Relaxed crystal structures

HfTi2Ru3 (P4/mmm), relaxed in r2SCAN:
{"group": "P4/mmm", "cell": {"a": 3.123, "c": 9.376}, "sites": [["Hf", "1a", 0, 0, 0], ["Ti", "2g", 0, 0, 0.3381], ["Ru", "2h", 0.5, 0.5, 0.177], ["Ru", "1d", 0.5, 0.5, 0.5]]}

HfTi2Os3 (P4/mmm), relaxed in r2SCAN:
{"group": "P4/mmm", "cell": {"a": 3.135, "c": 9.434}, "sites": [["Hf", "1a", 0, 0, 0], ["Ti", "2g", 0, 0, 0.3381], ["Os", "2h", 0.5, 0.5, 0.1777], ["Os", "1d", 0.5, 0.5, 0.5]]}

ScTi2Os3 (P4/mmm), relaxed in r2SCAN:
{"group": "P4/mmm", "cell": {"a": 3.106, "c": 9.457}, "sites": [["Sc", "1a", 0, 0, 0], ["Ti", "2g", 0, 0, 0.3353], ["Os", "2h", 0.5, 0.5, 0.1804], ["Os", "1d", 0.5, 0.5, 0.5]]}

ZrTi2Os3 (P4/mmm), relaxed in r2SCAN:
{"group": "P4/mmm", "cell": {"a": 3.142, "c": 9.479}, "sites": [["Zr", "1a", 0, 0, 0], ["Ti", "2g", 0, 0, 0.3389], ["Os", "2h", 0.5, 0.5, 0.18], ["Os", "1d", 0.5, 0.5, 0.5]]}

Ti2Os3Si (P-3m1), relaxed in r2SCAN:
{"group": "P-3m1", "cell": {"a": 4.276, "c": 5.263}, "sites": [["Si", "1a", 0, 0, 0], ["Ti", "2d", "1/3", "2/3", 0.3271], ["Os", "1b", 0, 0, 0.5], ["Os", "2d", "1/3", "2/3", 0.8343]]}

HfTi2Os3 (P4/mmm), relaxed in r2SCAN:
{"group": "P4/mmm", "cell": {"a": 3.135, "c": 18.864}, "sites": [["Hf", "2g", 0, 0, 0.0881], ["Ti", "2g", 0, 0, 0.2573], ["Ti", "2g", 0, 0, 0.4191], ["Os", "1c", 0.5, 0.5, 0], ["Os", "2h", 0.5, 0.5, 0.1771], ["Os", "2h", 0.5, 0.5, 0.3383], ["Os", "1d", 0.5, 0.5, 0.5]]}

HfTi2Os3 (P-3m1), relaxed in r2SCAN:
{"group": "P-3m1", "cell": {"a": 4.436, "c": 5.449}, "sites": [["Hf", "1a", 0, 0, 0], ["Ti", "2d", "1/3", "2/3", 0.3373], ["Os", "1b", 0, 0, 0.5], ["Os", "2d", "1/3", "2/3", 0.8255]]}
